Relaxed structures from a DFT study of an adlayer of vtms on Al-terminated θ-CuAl2(001)

They can include metastable forms and reference structures, such as a clean host or a free molecule. Learned potentials proposed many of the starting structures, and made any amorphous part.

A slab (Al64C5Cu24H12Si), relaxed in rev-vdW-DF2 with the first 48 atoms held:
106
Lattice="12.0884 0 0 0 12.0884 0 0 0 27.5" pbc="T T F"
Al 3.979 0.957 6
Al 10.023 0.957 6
Al 0.957 2.065 6
Al 7.001 2.065 6
Al 5.088 3.979 6
Al 11.132 3.979 6
Al 2.065 5.088 6
Al 8.11 5.088 6
Al 3.979 7.001 6
Al 10.023 7.001 6
Al 0.957 8.11 6
Al 7.001 8.11 6
Al 5.088 10.023 6
Al 11.132 10.023 6
Al 2.065 11.132 6
Al 8.11 11.132 6
Cu 0 0 7.218
Cu 6.044 0 7.218
Cu 3.022 3.022 7.218
Cu 9.066 3.022 7.218
Cu 0 6.044 7.218
Cu 6.044 6.044 7.218
Cu 3.022 9.066 7.218
Cu 9.066 9.066 7.218
Al 2.065 0.957 8.435
Al 8.11 0.957 8.435
Al 5.088 2.065 8.435
Al 11.132 2.065 8.435
Al 0.957 3.979 8.435
Al 7.001 3.979 8.435
Al 3.979 5.088 8.435
Al 10.023 5.088 8.435
Al 2.065 7.001 8.435
Al 8.11 7.001 8.435
Al 5.088 8.11 8.435
Al 11.132 8.11 8.435
Al 0.957 10.023 8.435
Al 7.001 10.023 8.435
Al 3.979 11.132 8.435
Al 10.023 11.132 8.435
Cu 0 0 9.653
Cu 6.044 0 9.653
Cu 3.022 3.022 9.653
Cu 9.066 3.022 9.653
Cu 0 6.044 9.653
Cu 6.044 6.044 9.653
Cu 3.022 9.066 9.653
Cu 9.066 9.066 9.653
Al 10.018 0.937 10.807
Al 0.997 2.026 10.832
Al 6.997 2.082 10.82
Al 11.176 3.934 10.809
Al 5.103 3.981 10.815
Al 2.086 5.099 10.796
Al 8.124 5.104 10.809
Al 3.964 6.994 10.803
Al 10.008 6.987 10.81
Al 0.938 8.11 10.814
Al 6.959 8.151 10.814
Al 11.133 10.009 10.818
Al 5.055 10.054 10.824
Al 8.115 11.152 10.809
Al 3.951 0.935 10.889
Al 2.095 11.155 10.887
Cu 6.022 0.029 12.14
Cu 3.038 3.018 12.117
Cu 9.084 3.022 12.118
Cu 0.001 6.027 12.116
Cu 6.041 6.07 12.119
Cu 2.997 9.068 12.114
Cu 9.039 9.07 12.118
Cu 0.03 12.068 12.145
Al 8.152 0.935 13.106
Al 11.146 2.088 13.084
Al 5.201 2.195 13.061
Al 0.943 3.972 13.077
Al 7.043 4.029 13.136
Al 3.963 5.119 13.112
Al 9.995 5.116 13.09
Al 2.086 6.962 13.108
Al 8.142 6.97 13.089
Al 5.095 8.133 13.094
Al 11.079 8.064 13.141
Al 0.833 9.896 13.056
Al 6.974 10.013 13.096
Al 9.987 11.149 13.104
Al 4.206 10.894 13.327
Al 1.771 1.259 13.405
C 2.69 0.746 15.118
C 3.374 11.444 15.071
H 3.478 1.531 15.172
H 2.643 10.641 15.29
H 11.508 0.258 15.809
H 4.149 11.365 15.857
H 0.488 3.129 16.114
H 0.328 10.95 16.431
C 0.097 12.012 16.613
Si 1.658 0.979 16.686
C 1.185 2.793 16.897
H 2.074 3.444 16.857
H 11.629 12.072 17.562
H 0.697 2.956 17.871
H 2.93 11.47 18.147
C 2.674 0.451 18.185
H 3.614 1.02 18.248
H 2.112 0.627 19.115

A slab (Al64C5Cu24H12Si), relaxed in rev-vdW-DF2 with the first 48 atoms held:
106
Lattice="12.0884 0 0 0 12.0884 0 0 0 27.5" pbc="T T F"
Al 3.979 0.957 6
Al 10.023 0.957 6
Al 0.957 2.065 6
Al 7.001 2.065 6
Al 5.088 3.979 6
Al 11.132 3.979 6
Al 2.065 5.088 6
Al 8.11 5.088 6
Al 3.979 7.001 6
Al 10.023 7.001 6
Al 0.957 8.11 6
Al 7.001 8.11 6
Al 5.088 10.023 6
Al 11.132 10.023 6
Al 2.065 11.132 6
Al 8.11 11.132 6
Cu 0 0 7.218
Cu 6.044 0 7.218
Cu 3.022 3.022 7.218
Cu 9.066 3.022 7.218
Cu 0 6.044 7.218
Cu 6.044 6.044 7.218
Cu 3.022 9.066 7.218
Cu 9.066 9.066 7.218
Al 2.065 0.957 8.435
Al 8.11 0.957 8.435
Al 5.088 2.065 8.435
Al 11.132 2.065 8.435
Al 0.957 3.979 8.435
Al 7.001 3.979 8.435
Al 3.979 5.088 8.435
Al 10.023 5.088 8.435
Al 2.065 7.001 8.435
Al 8.11 7.001 8.435
Al 5.088 8.11 8.435
Al 11.132 8.11 8.435
Al 0.957 10.023 8.435
Al 7.001 10.023 8.435
Al 3.979 11.132 8.435
Al 10.023 11.132 8.435
Cu 0 0 9.653
Cu 6.044 0 9.653
Cu 3.022 3.022 9.653
Cu 9.066 3.022 9.653
Cu 0 6.044 9.653
Cu 6.044 6.044 9.653
Cu 3.022 9.066 9.653
Cu 9.066 9.066 9.653
Al 10.018 0.937 10.806
Al 0.997 2.026 10.832
Al 6.997 2.082 10.82
Al 11.175 3.934 10.809
Al 5.102 3.981 10.815
Al 2.086 5.099 10.796
Al 8.124 5.104 10.809
Al 3.963 6.994 10.803
Al 10.008 6.987 10.81
Al 0.938 8.11 10.814
Al 6.959 8.151 10.814
Al 11.133 10.009 10.818
Al 5.056 10.054 10.823
Al 8.114 11.151 10.809
Al 3.951 0.934 10.889
Al 2.095 11.155 10.887
Cu 6.023 0.029 12.138
Cu 3.037 3.016 12.119
Cu 9.083 3.023 12.117
Cu 0 6.027 12.116
Cu 6.04 6.07 12.119
Cu 2.997 9.068 12.114
Cu 9.039 9.069 12.118
Cu 0.028 12.068 12.144
Al 8.152 0.935 13.106
Al 11.143 2.087 13.084
Al 5.201 2.195 13.062
Al 0.941 3.972 13.078
Al 7.042 4.029 13.136
Al 3.962 5.118 13.112
Al 9.995 5.116 13.09
Al 2.086 6.963 13.108
Al 8.141 6.97 13.089
Al 5.094 8.135 13.094
Al 11.078 8.064 13.141
Al 0.833 9.895 13.055
Al 6.973 10.013 13.097
Al 9.986 11.149 13.103
Al 4.2 10.903 13.321
Al 1.763 1.261 13.411
C 2.675 0.744 15.125
C 3.375 11.449 15.069
H 3.453 1.536 15.191
H 2.654 10.637 15.292
H 11.507 0.157 15.798
H 4.157 11.377 15.849
H 0.392 3.057 16.123
H 0.363 10.876 16.425
C 0.1 11.931 16.605
Si 1.629 0.943 16.689
C 1.1 2.74 16.905
H 1.967 3.419 16.867
H 11.626 11.974 17.552
H 0.607 2.884 17.879
H 2.948 11.469 18.146
C 2.654 0.44 18.189
H 3.574 1.041 18.262
H 2.082 0.59 19.118

A slab (Al64C5Cu24H12Si), relaxed in rev-vdW-DF2 with the first 48 atoms held:
106
Lattice="12.0884 0 0 0 12.0884 0 0 0 27.5" pbc="T T F"
Al 3.979 0.957 6
Al 10.023 0.957 6
Al 0.957 2.065 6
Al 7.001 2.065 6
Al 5.088 3.979 6
Al 11.132 3.979 6
Al 2.065 5.088 6
Al 8.11 5.088 6
Al 3.979 7.001 6
Al 10.023 7.001 6
Al 0.957 8.11 6
Al 7.001 8.11 6
Al 5.088 10.023 6
Al 11.132 10.023 6
Al 2.065 11.132 6
Al 8.11 11.132 6
Cu 0 0 7.218
Cu 6.044 0 7.218
Cu 3.022 3.022 7.218
Cu 9.066 3.022 7.218
Cu 0 6.044 7.218
Cu 6.044 6.044 7.218
Cu 3.022 9.066 7.218
Cu 9.066 9.066 7.218
Al 2.065 0.957 8.435
Al 8.11 0.957 8.435
Al 5.088 2.065 8.435
Al 11.132 2.065 8.435
Al 0.957 3.979 8.435
Al 7.001 3.979 8.435
Al 3.979 5.088 8.435
Al 10.023 5.088 8.435
Al 2.065 7.001 8.435
Al 8.11 7.001 8.435
Al 5.088 8.11 8.435
Al 11.132 8.11 8.435
Al 0.957 10.023 8.435
Al 7.001 10.023 8.435
Al 3.979 11.132 8.435
Al 10.023 11.132 8.435
Cu 0 0 9.653
Cu 6.044 0 9.653
Cu 3.022 3.022 9.653
Cu 9.066 3.022 9.653
Cu 0 6.044 9.653
Cu 6.044 6.044 9.653
Cu 3.022 9.066 9.653
Cu 9.066 9.066 9.653
Al 3.937 0.915 10.814
Al 10.005 0.956 10.815
Al 0.942 2.072 10.802
Al 6.986 2.079 10.81
Al 5.103 3.963 10.809
Al 11.153 3.966 10.795
Al 2.082 5.085 10.814
Al 8.153 5.132 10.809
Al 3.976 6.985 10.821
Al 10.063 7.04 10.831
Al 6.997 8.129 10.807
Al 5.093 10.003 10.809
Al 2.033 11.1 10.824
Al 8.112 11.145 10.819
Al 0.929 8.132 10.89
Al 11.162 10 10.887
Cu 12.063 -0.001 12.115
Cu 3.02 2.996 12.118
Cu 9.067 3.039 12.116
Cu 0.017 6.047 12.115
Cu 6.062 6.044 12.118
Cu 2.999 9.038 12.14
Cu 9.098 9.086 12.146
Cu 6.017 12.084 12.118
Al 2.072 0.935 13.095
Al 8.057 1.002 13.14
Al 5.12 2.096 13.089
Al 11.153 2.105 13.108
Al 0.942 3.948 13.112
Al 6.973 3.951 13.09
Al 4.022 5.037 13.137
Al 10.009 5.095 13.075
Al 2.18 6.87 13.06
Al 8.125 6.979 13.085
Al 5.131 8.133 13.106
Al 6.966 10.006 13.106
Al 3.952 11.143 13.096
Al 9.9 11.259 13.057
Al 1.188 10.267 13.331
Al 10.841 7.808 13.402
H 0.482 7.536 15.146
C 11.773 8.313 15.111
C 0.354 9.711 15.071
H 11.701 10.505 15.289
H 8.511 8.762 15.847
H 1.125 9.796 15.861
H 9.602 5.895 16.101
H 9.413 10.153 16.491
Si 10.764 8.045 16.688
C 9.192 9.085 16.652
H 11.21 5.582 16.798
C 10.315 6.222 16.873
H 8.646 9 17.605
H 9.852 6.033 17.855
H 0.656 7.996 18.218
C 11.797 8.556 18.181
H 12.041 9.629 18.161
H 11.253 8.355 19.117

A slab (Al64C5Cu24H12Si), relaxed in rev-vdW-DF2 with the first 48 atoms held:
106
Lattice="12.0884 0 0 0 12.0884 0 0 0 27.5" pbc="T T F"
Al 3.979 0.957 6
Al 10.023 0.957 6
Al 0.957 2.065 6
Al 7.001 2.065 6
Al 5.088 3.979 6
Al 11.132 3.979 6
Al 2.065 5.088 6
Al 8.11 5.088 6
Al 3.979 7.001 6
Al 10.023 7.001 6
Al 0.957 8.11 6
Al 7.001 8.11 6
Al 5.088 10.023 6
Al 11.132 10.023 6
Al 2.065 11.132 6
Al 8.11 11.132 6
Cu 0 0 7.218
Cu 6.044 0 7.218
Cu 3.022 3.022 7.218
Cu 9.066 3.022 7.218
Cu 0 6.044 7.218
Cu 6.044 6.044 7.218
Cu 3.022 9.066 7.218
Cu 9.066 9.066 7.218
Al 2.065 0.957 8.435
Al 8.11 0.957 8.435
Al 5.088 2.065 8.435
Al 11.132 2.065 8.435
Al 0.957 3.979 8.435
Al 7.001 3.979 8.435
Al 3.979 5.088 8.435
Al 10.023 5.088 8.435
Al 2.065 7.001 8.435
Al 8.11 7.001 8.435
Al 5.088 8.11 8.435
Al 11.132 8.11 8.435
Al 0.957 10.023 8.435
Al 7.001 10.023 8.435
Al 3.979 11.132 8.435
Al 10.023 11.132 8.435
Cu 0 0 9.653
Cu 6.044 0 9.653
Cu 3.022 3.022 9.653
Cu 9.066 3.022 9.653
Cu 0 6.044 9.653
Cu 6.044 6.044 9.653
Cu 3.022 9.066 9.653
Cu 9.066 9.066 9.653
Al 3.937 0.915 10.814
Al 10.005 0.956 10.814
Al 0.941 2.072 10.803
Al 6.986 2.079 10.81
Al 5.102 3.963 10.809
Al 11.152 3.967 10.796
Al 2.081 5.085 10.815
Al 8.153 5.132 10.809
Al 3.975 6.984 10.82
Al 10.063 7.04 10.832
Al 6.996 8.129 10.806
Al 5.092 10.003 10.809
Al 2.034 11.101 10.823
Al 8.111 11.146 10.818
Al 0.929 8.132 10.889
Al 11.161 10 10.887
Cu 3.018 2.996 12.119
Cu 9.066 3.039 12.116
Cu 0.015 6.05 12.118
Cu 6.061 6.044 12.117
Cu 3.001 9.037 12.139
Cu 9.095 9.087 12.144
Cu 6.017 12.085 12.118
Cu 12.063 12.087 12.114
Al 2.072 0.932 13.094
Al 8.057 1.002 13.14
Al 5.119 2.096 13.089
Al 11.153 2.104 13.108
Al 0.94 3.948 13.112
Al 6.973 3.95 13.09
Al 4.021 5.037 13.137
Al 10.008 5.094 13.077
Al 2.179 6.871 13.062
Al 8.122 6.979 13.084
Al 5.13 8.131 13.106
Al 6.964 10.006 13.104
Al 3.951 11.142 13.097
Al 9.899 11.259 13.056
Al 1.18 10.254 13.322
Al 10.832 7.806 13.408
C 11.746 8.321 15.122
C 0.353 9.706 15.069
H 0.438 7.53 15.184
H 11.718 10.515 15.291
H 8.485 8.875 15.795
H 1.133 9.78 15.851
H 9.492 5.984 16.117
H 9.415 10.254 16.425
C 9.163 9.196 16.604
Si 10.703 8.111 16.686
H 11.068 5.638 16.867
C 10.193 6.308 16.902
H 8.6 9.145 17.55
H 9.697 6.16 17.874
H 12.003 9.689 18.144
C 11.723 8.626 18.187
H 0.562 8.036 18.258
H 11.153 8.467 19.116

A slab (Al64C5Cu24H12Si), relaxed in rev-vdW-DF2 with the first 48 atoms held:
106
Lattice="12.0884 0 0 0 12.0884 0 0 0 27.5" pbc="T T F"
Al 3.979 0.957 6
Al 10.023 0.957 6
Al 0.957 2.065 6
Al 7.001 2.065 6
Al 5.088 3.979 6
Al 11.132 3.979 6
Al 2.065 5.088 6
Al 8.11 5.088 6
Al 3.979 7.001 6
Al 10.023 7.001 6
Al 0.957 8.11 6
Al 7.001 8.11 6
Al 5.088 10.023 6
Al 11.132 10.023 6
Al 2.065 11.132 6
Al 8.11 11.132 6
Cu 0 0 7.218
Cu 6.044 0 7.218
Cu 3.022 3.022 7.218
Cu 9.066 3.022 7.218
Cu 0 6.044 7.218
Cu 6.044 6.044 7.218
Cu 3.022 9.066 7.218
Cu 9.066 9.066 7.218
Al 2.065 0.957 8.435
Al 8.11 0.957 8.435
Al 5.088 2.065 8.435
Al 11.132 2.065 8.435
Al 0.957 3.979 8.435
Al 7.001 3.979 8.435
Al 3.979 5.088 8.435
Al 10.023 5.088 8.435
Al 2.065 7.001 8.435
Al 8.11 7.001 8.435
Al 5.088 8.11 8.435
Al 11.132 8.11 8.435
Al 0.957 10.023 8.435
Al 7.001 10.023 8.435
Al 3.979 11.132 8.435
Al 10.023 11.132 8.435
Cu 0 0 9.653
Cu 6.044 0 9.653
Cu 3.022 3.022 9.653
Cu 9.066 3.022 9.653
Cu 0 6.044 9.653
Cu 6.044 6.044 9.653
Cu 3.022 9.066 9.653
Cu 9.066 9.066 9.653
Al 9.973 6.976 10.75
Al 10.001 0.959 10.813
Al 0.948 2.075 10.81
Al 7.004 2.089 10.782
Al 5.119 3.975 10.789
Al 11.132 3.975 10.823
Al 2.082 5.082 10.811
Al 3.963 6.979 10.795
Al 0.932 8.117 10.813
Al 5.112 10.004 10.793
Al 11.121 10.007 10.828
Al 2.078 11.148 10.818
Al 8.108 11.148 10.816
Al 3.99 0.962 10.856
Al 8.067 5.09 10.896
Al 7.021 8.086 10.868
Cu 6.041 0.034 12.134
Cu 3.06 3.007 12.134
Cu 0.023 6.028 12.112
Cu 6.056 6.056 12.108
Cu 2.991 9.062 12.115
Cu 12.075 12.077 12.128
Cu 9.046 3.079 12.151
Cu 9.03 9.063 12.15
Al 5.33 2.289 13.037
Al 9.924 5.293 12.978
Al 2.096 0.907 13.099
Al 8.097 1.018 13.139
Al 11.149 2.093 13.103
Al 0.945 3.921 13.097
Al 4.008 5.09 13.115
Al 2.124 6.936 13.085
Al 5.068 8.137 13.075
Al 11.082 8.064 13.106
Al 0.857 9.933 13.079
Al 6.919 10.01 13.083
Al 3.955 11.138 13.105
Al 9.939 11.214 13.08
Al 7.96 7.178 13.488
Al 7.146 4.234 13.557
C 7.479 5.069 15.389
C 7.49 6.615 15.386
H 6.452 6.986 15.505
H 8.439 4.655 15.75
H 8.866 9.653 15.75
H 10.812 7.315 15.801
H 6.696 4.677 16.064
H 10.431 5.791 16.634
C 10.306 6.884 16.683
C 8.384 9.276 16.667
H 7.336 9.618 16.66
Si 8.49 7.394 16.773
H 8.885 9.752 17.524
H 10.848 7.24 17.573
C 7.804 6.832 18.438
H 7.853 5.737 18.537
H 6.751 7.132 18.552
H 8.371 7.271 19.274

A slab (Al64C10Cu24H24Si2), relaxed in rev-vdW-DF2 with the first 48 atoms held:
124
Lattice="12.0884 0 0 0 12.0884 0 0 0 27.5" pbc="T T F"
Al 3.979 0.957 6
Al 10.023 0.957 6
Al 0.957 2.065 6
Al 7.001 2.065 6
Al 5.088 3.979 6
Al 11.132 3.979 6
Al 2.065 5.088 6
Al 8.11 5.088 6
Al 3.979 7.001 6
Al 10.023 7.001 6
Al 0.957 8.11 6
Al 7.001 8.11 6
Al 5.088 10.023 6
Al 11.132 10.023 6
Al 2.065 11.132 6
Al 8.11 11.132 6
Cu 0 0 7.218
Cu 6.044 0 7.218
Cu 3.022 3.022 7.218
Cu 9.066 3.022 7.218
Cu 0 6.044 7.218
Cu 6.044 6.044 7.218
Cu 3.022 9.066 7.218
Cu 9.066 9.066 7.218
Al 2.065 0.957 8.435
Al 8.11 0.957 8.435
Al 5.088 2.065 8.435
Al 11.132 2.065 8.435
Al 0.957 3.979 8.435
Al 7.001 3.979 8.435
Al 3.979 5.088 8.435
Al 10.023 5.088 8.435
Al 2.065 7.001 8.435
Al 8.11 7.001 8.435
Al 5.088 8.11 8.435
Al 11.132 8.11 8.435
Al 0.957 10.023 8.435
Al 7.001 10.023 8.435
Al 3.979 11.132 8.435
Al 10.023 11.132 8.435
Cu 0 0 9.653
Cu 6.044 0 9.653
Cu 3.022 3.022 9.653
Cu 9.066 3.022 9.653
Cu 0 6.044 9.653
Cu 6.044 6.044 9.653
Cu 3.022 9.066 9.653
Cu 9.066 9.066 9.653
Al 10.012 0.934 10.8
Al 0.993 2.02 10.834
Al 6.966 2.11 10.821
Al 11.165 3.936 10.812
Al 5.059 4.018 10.823
Al 8.116 5.11 10.805
Al 10.011 6.978 10.799
Al 0.99 8.065 10.831
Al 6.966 8.153 10.82
Al 11.164 9.981 10.811
Al 5.06 10.061 10.821
Al 8.117 11.155 10.805
Al 3.948 0.938 10.86
Al 2.102 5.111 10.852
Al 3.948 6.982 10.859
Al 2.103 11.156 10.852
Cu 6.017 0.047 12.132
Cu 3.01 3.016 12.107
Cu 9.055 3.028 12.114
Cu 0.03 6.027 12.136
Cu 6.016 6.091 12.132
Cu 3.009 9.058 12.104
Cu 9.054 9.073 12.113
Cu 0.034 12.073 12.138
Al 0.854 3.907 13.028
Al 5.166 8.219 13.05
Al 0.853 9.951 13.025
Al 8.151 0.932 13.093
Al 11.079 2.039 13.107
Al 5.167 2.177 13.051
Al 7.022 4.034 13.123
Al 9.988 5.111 13.09
Al 8.149 6.978 13.094
Al 11.078 8.083 13.105
Al 7.022 10.077 13.122
Al 9.991 11.154 13.092
Al 4.185 4.887 13.301
Al 4.191 10.924 13.298
Al 1.728 1.288 13.441
Al 1.722 7.332 13.433
C 3.322 5.405 15.041
C 3.328 11.437 15.038
C 2.647 0.738 15.143
C 2.629 6.789 15.141
H 3.436 1.52 15.226
H 2.588 4.595 15.219
H 3.409 7.577 15.234
H 2.585 10.633 15.209
H 4.082 5.293 15.839
H 4.084 11.313 15.837
H 11.295 6.705 15.949
H 11.333 0.729 15.955
H 12.074 5.111 15.989
H 12.067 11.202 16.014
H 0.602 9.187 16.206
H 0.768 3.203 16.26
C 12.014 0.081 16.533
C 11.998 6.072 16.517
Si 1.612 0.907 16.719
Si 1.57 6.952 16.702
C 1.195 8.762 17.03
C 1.32 2.725 17.083
H 2.115 9.357 17.128
H 2.272 3.262 17.209
H 11.546 5.876 17.502
H 11.549 11.994 17.517
H 0.73 2.864 18.003
H 0.612 8.888 17.957
H 2.754 5.216 18.102
H 2.753 11.201 18.089
C 2.551 0.187 18.188
C 2.521 6.286 18.188
H 3.518 0.702 18.312
H 3.472 6.829 18.309
H 1.974 0.334 19.114
H 1.937 6.427 19.111

A slab (Al64C10Cu24H24Si2), relaxed in rev-vdW-DF2 with the first 48 atoms held:
124
Lattice="12.0884 0 0 0 12.0884 0 0 0 27.5" pbc="T T F"
Al 3.979 0.957 6
Al 10.023 0.957 6
Al 0.957 2.065 6
Al 7.001 2.065 6
Al 5.088 3.979 6
Al 11.132 3.979 6
Al 2.065 5.088 6
Al 8.11 5.088 6
Al 3.979 7.001 6
Al 10.023 7.001 6
Al 0.957 8.11 6
Al 7.001 8.11 6
Al 5.088 10.023 6
Al 11.132 10.023 6
Al 2.065 11.132 6
Al 8.11 11.132 6
Cu 0 0 7.218
Cu 6.044 0 7.218
Cu 3.022 3.022 7.218
Cu 9.066 3.022 7.218
Cu 0 6.044 7.218
Cu 6.044 6.044 7.218
Cu 3.022 9.066 7.218
Cu 9.066 9.066 7.218
Al 2.065 0.957 8.435
Al 8.11 0.957 8.435
Al 5.088 2.065 8.435
Al 11.132 2.065 8.435
Al 0.957 3.979 8.435
Al 7.001 3.979 8.435
Al 3.979 5.088 8.435
Al 10.023 5.088 8.435
Al 2.065 7.001 8.435
Al 8.11 7.001 8.435
Al 5.088 8.11 8.435
Al 11.132 8.11 8.435
Al 0.957 10.023 8.435
Al 7.001 10.023 8.435
Al 3.979 11.132 8.435
Al 10.023 11.132 8.435
Cu 0 0 9.653
Cu 6.044 0 9.653
Cu 3.022 3.022 9.653
Cu 9.066 3.022 9.653
Cu 0 6.044 9.653
Cu 6.044 6.044 9.653
Cu 3.022 9.066 9.653
Cu 9.066 9.066 9.653
Al 10.012 0.931 10.797
Al 0.999 2.015 10.838
Al 6.963 2.115 10.813
Al 11.17 3.929 10.812
Al 5.046 4.029 10.838
Al 8.121 5.113 10.797
Al 10.016 6.98 10.804
Al 0.981 8.072 10.819
Al 6.969 8.152 10.816
Al 11.164 9.981 10.816
Al 5.063 10.061 10.819
Al 8.117 11.153 10.804
Al 3.945 0.936 10.858
Al 2.099 5.108 10.858
Al 3.944 6.979 10.858
Al 2.1 11.153 10.858
Cu 6.021 0.036 12.127
Cu 3.022 3.022 12.125
Cu 9.066 3.022 12.11
Cu 0.023 6.008 12.127
Cu 6.013 6.081 12.136
Cu 3.022 9.066 12.1
Cu 9.066 9.066 12.114
Cu 0.031 12.052 12.136
Al 5.181 2.15 13.041
Al 0.863 3.895 13.041
Al 5.181 8.216 13.036
Al 0.863 9.917 13.036
Al 8.144 0.938 13.095
Al 11.089 2.026 13.103
Al 7.044 4.019 13.103
Al 9.989 5.105 13.095
Al 8.153 6.976 13.084
Al 11.095 8.06 13.125
Al 7.038 10.073 13.125
Al 9.98 11.157 13.084
Al 1.824 7.229 13.322
Al 4.22 10.903 13.322
Al 1.743 1.25 13.423
Al 4.302 4.795 13.423
C 2.63 0.705 15.143
C 3.416 5.34 15.143
C 2.659 6.696 15.07
C 3.386 11.437 15.07
H 3.376 1.522 15.255
H 2.67 4.523 15.257
H 3.343 7.536 15.303
H 2.701 10.597 15.303
H 6.667 6.114 15.733
H 11.468 12.021 15.735
H 1.867 6.735 15.843
H 4.178 11.397 15.843
H 0.235 2.872 16.154
H 5.811 3.175 16.155
H 5.658 7.466 16.299
H 0.388 10.67 16.304
C 5.975 6.435 16.529
C 0.072 11.701 16.532
Si 1.539 0.788 16.688
Si 4.508 5.26 16.687
C 0.892 2.537 16.973
C 5.155 3.511 16.974
H 4.331 2.786 17.062
H 1.716 3.263 17.058
H 6.544 6.468 17.471
H 11.591 11.67 17.474
H 0.311 2.583 17.908
H 5.737 3.466 17.909
H 3.162 6.821 18.118
H 2.884 11.316 18.121
C 2.547 0.273 18.197
C 3.501 5.777 18.197
H 3.441 0.903 18.324
H 2.608 5.145 18.326
H 1.941 0.362 19.113
H 4.107 5.691 19.112

A slab (Al64C10Cu24H24Si2), relaxed in rev-vdW-DF2 with the first 48 atoms held:
124
Lattice="12.0884 0 0 0 12.0884 0 0 0 27.5" pbc="T T F"
Al 3.979 0.957 6
Al 10.023 0.957 6
Al 0.957 2.065 6
Al 7.001 2.065 6
Al 5.088 3.979 6
Al 11.132 3.979 6
Al 2.065 5.088 6
Al 8.11 5.088 6
Al 3.979 7.001 6
Al 10.023 7.001 6
Al 0.957 8.11 6
Al 7.001 8.11 6
Al 5.088 10.023 6
Al 11.132 10.023 6
Al 2.065 11.132 6
Al 8.11 11.132 6
Cu 0 0 7.218
Cu 6.044 0 7.218
Cu 3.022 3.022 7.218
Cu 9.066 3.022 7.218
Cu 0 6.044 7.218
Cu 6.044 6.044 7.218
Cu 3.022 9.066 7.218
Cu 9.066 9.066 7.218
Al 2.065 0.957 8.435
Al 8.11 0.957 8.435
Al 5.088 2.065 8.435
Al 11.132 2.065 8.435
Al 0.957 3.979 8.435
Al 7.001 3.979 8.435
Al 3.979 5.088 8.435
Al 10.023 5.088 8.435
Al 2.065 7.001 8.435
Al 8.11 7.001 8.435
Al 5.088 8.11 8.435
Al 11.132 8.11 8.435
Al 0.957 10.023 8.435
Al 7.001 10.023 8.435
Al 3.979 11.132 8.435
Al 10.023 11.132 8.435
Cu 0 0 9.653
Cu 6.044 0 9.653
Cu 3.022 3.022 9.653
Cu 9.066 3.022 9.653
Cu 0 6.044 9.653
Cu 6.044 6.044 9.653
Cu 3.022 9.066 9.653
Cu 9.066 9.066 9.653
Al 3.972 0.936 10.804
Al 7.026 2.028 10.819
Al 0.925 2.108 10.816
Al 5.119 3.936 10.816
Al 11.107 4.017 10.82
Al 2.072 5.108 10.804
Al 3.967 6.976 10.797
Al 7.043 8.059 10.838
Al 0.918 8.159 10.813
Al 5.126 9.974 10.813
Al 11.09 10.073 10.838
Al 2.077 11.157 10.797
Al 9.988 0.935 10.857
Al 8.144 5.109 10.857
Al 9.989 6.98 10.858
Al 8.144 11.152 10.858
Cu 12.057 0.036 12.136
Cu 3.022 3.022 12.114
Cu 9.066 3.022 12.099
Cu 6.075 6.008 12.136
Cu 12.065 6.079 12.128
Cu 3.022 9.066 12.11
Cu 9.066 9.066 12.125
Cu 6.068 12.053 12.128
Al 11.225 2.171 13.035
Al 6.907 3.873 13.035
Al 11.224 8.192 13.042
Al 6.908 9.94 13.042
Al 2.109 0.931 13.084
Al 5.051 2.016 13.125
Al 0.993 4.028 13.125
Al 3.935 5.113 13.084
Al 2.099 6.982 13.095
Al 5.045 8.071 13.102
Al 0.999 10.061 13.102
Al 3.945 11.15 13.095
Al 7.871 1.185 13.323
Al 10.261 4.86 13.323
Al 7.785 7.296 13.423
Al 10.347 10.836 13.423
C 8.713 0.654 15.069
C 9.42 5.39 15.069
C 8.669 6.749 15.145
C 9.463 11.383 15.144
H 9.403 1.492 15.294
H 8.729 4.552 15.294
H 9.418 7.562 15.26
H 8.713 10.57 15.259
H 0.647 0.007 15.727
H 5.396 6.036 15.726
H 7.926 0.702 15.847
H 10.206 5.342 15.847
H 6.331 8.957 16.158
H 11.799 9.174 16.158
H 11.751 1.386 16.269
H 6.38 4.657 16.268
C 12.047 0.353 16.515
C 6.085 5.69 16.514
Si 7.574 6.834 16.686
Si 10.558 11.297 16.686
C 6.959 8.592 16.987
C 11.171 9.539 16.987
H 10.333 8.835 17.107
H 7.797 9.297 17.107
H 0.525 0.389 17.46
H 5.518 5.653 17.458
H 6.356 8.636 17.908
H 11.774 9.495 17.908
H 9.26 0.816 18.111
H 8.871 5.227 18.11
C 8.565 6.281 18.193
C 9.566 11.851 18.193
H 9.477 6.884 18.326
H 8.653 11.248 18.325
H 7.961 6.382 19.109
H 10.169 11.749 19.109
